Relaxed structures from a DFT study of S substituting for Al at the coincidence interface of Al3Sc(111) with N-terminated TiN(111)

They can include metastable forms and reference structures, such as a clean host or a free molecule. Learned potentials proposed many of the starting structures, and made any amorphous part.

A slab (Al53N48SSc18Ti36, net moment 1.7 μB), relaxed in r2SCAN with the first 36 atoms held:
156
Lattice="8.6688 5.0049 0 -8.6688 5.0049 0 0 0 33.49" pbc="T T F"
Ti -2.889 1.67 12.505
Ti -0.014 1.67 12.505
Ti 2.89 1.67 12.505
Ti -7.231 4.176 12.472
Ti -4.341 4.185 12.505
Ti -1.452 4.176 12.472
Ti 1.438 4.185 12.505
Ti 4.328 4.176 12.472
Ti 7.217 4.185 12.505
Ti -2.904 6.675 12.505
Ti 0.001 6.675 12.505
Ti 2.876 6.675 12.505
N -1.452 2.543 13.804
N 4.328 2.543 13.804
N -8.645 4.993 13.804
N -5.816 4.993 13.804
N -2.866 4.993 13.804
N -0.037 4.993 13.804
N 2.913 4.993 13.804
N 5.742 4.993 13.804
N 1.438 7.548 13.804
N -4.341 2.508 13.945
N 1.438 2.508 13.945
N -1.451 7.513 13.945
Al -5.83 3.368 14.939
Al -2.852 3.368 14.939
Al -0.051 3.368 14.939
Al 2.928 3.368 14.939
Al 5.728 3.368 14.939
Al -7.231 5.793 14.939
Al -1.451 5.793 14.939
Al 4.328 5.793 14.939
Al 0.038 8.373 14.939
Sc -1.452 0.84 15.127
Sc -4.341 5.845 15.127
Sc 1.438 5.845 15.127
S 1.429 2.495 4.787
N 1.437 2.506 6.361
N 0.019 0.013 6.528
N -4.341 2.507 6.498
N -1.431 2.525 6.528
N 4.307 2.525 6.527
N -5.812 5.018 6.527
N -2.909 5.016 6.507
N -0.012 4.982 6.527
N 2.888 4.982 6.527
N 5.785 5.016 6.507
N -1.452 7.512 6.498
N 1.438 7.498 6.507
Ti -2.912 3.349 7.349
Ti 5.788 3.349 7.348
Ti -1.466 5.852 7.348
Ti 4.342 5.852 7.348
Ti -0.008 8.328 7.349
Ti 2.883 8.328 7.349
Ti -1.447 0.841 7.36
Ti -0.078 3.382 7.445
Ti 2.954 3.381 7.445
Ti -7.231 5.761 7.445
Ti -4.345 5.846 7.359
Ti 1.438 5.838 7.359
N -7.231 4.183 8.845
N -1.445 4.172 8.845
N 4.321 4.172 8.845
N 0.003 1.678 8.857
N 2.873 1.679 8.856
N -4.337 4.176 8.856
N 1.438 4.165 8.857
N 7.214 4.176 8.857
N -2.895 6.674 8.856
N -0.004 6.681 8.855
N 2.88 6.68 8.856
N 5.771 6.674 8.855
Ti -4.341 2.507 10.045
Ti -2.887 5.005 10.033
Ti 5.765 5.004 10.033
Ti -1.451 7.512 10.045
Ti 1.438 7.522 10.034
Ti -1.455 2.493 10.056
Ti 1.439 2.507 10.054
Ti -5.772 5.013 10.056
Ti 0.004 5.019 10.056
Ti 2.874 5.02 10.055
Ti 8.649 5.013 10.055
Ti -4.337 7.498 10.056
N 1.438 0.844 11.282
N -5.781 3.338 11.279
N -2.902 3.339 11.279
N -0.003 3.34 11.281
N 2.879 3.34 11.282
N 5.778 3.339 11.279
N -4.334 5.84 11.296
N -1.452 5.85 11.279
N 7.21 5.84 11.296
N 1.438 5.853 11.296
N 4.329 5.85 11.279
N -0.012 8.343 11.279
Al -2.905 1.682 17.403
Al 0.004 1.681 17.399
Al 2.876 1.681 17.406
Sc -7.229 4.177 17.382
Al -4.341 4.166 17.401
Sc -1.451 4.178 17.389
Al 1.439 4.165 17.4
Sc 4.329 4.177 17.382
Al -2.887 6.686 17.401
Al -0.015 6.686 17.403
Al 2.894 6.687 17.399
Al -1.451 9.169 17.399
Sc -4.34 2.512 19.749
Sc -1.452 7.513 19.75
Al -0.009 0.008 19.765
Al -1.454 2.517 19.778
Sc 1.433 2.512 19.751
Al 4.329 2.515 19.774
Al -5.789 5.011 19.774
Al -2.895 5.012 19.778
Al -0.013 5.013 19.778
Al 2.881 5.015 19.767
Al 5.77 5.013 19.769
Al 1.438 7.519 19.77
Sc -1.455 0.842 22.131
Al 1.431 0.837 22.118
Al -5.777 3.345 22.137
Al 5.778 3.341 22.137
Al -2.89 3.355 22.141
Al -0.013 3.351 22.149
Al 2.885 3.358 22.118
Al -1.455 5.84 22.144
Al 4.327 5.85 22.126
Sc -4.349 5.854 22.139
Sc 1.438 5.855 22.133
Al -0.008 8.351 22.123
Sc 1.426 9.181 24.448
Al -2.886 1.686 24.528
Al -0.027 1.655 24.513
Al 2.877 1.682 24.503
Al -4.357 4.216 24.534
Al 1.45 4.214 24.513
Sc 4.327 4.194 24.451
Al 7.215 4.217 24.549
Al -2.935 6.679 24.542
Al -0.009 6.674 24.527
Sc -1.464 4.19 24.555
Al 2.854 6.671 24.551
Sc 1.451 2.51 26.804
Sc -4.296 2.553 26.841
Sc -1.458 7.47 26.841
Al -1.394 2.34 26.886
Al 4.289 2.543 26.932
Al -5.826 5.041 26.928
Al 0.178 5.061 26.886
Al 2.912 5.039 26.986
Al 5.795 4.994 27.005
Al 1.475 7.519 27.013
Al -0.008 9.99 26.985
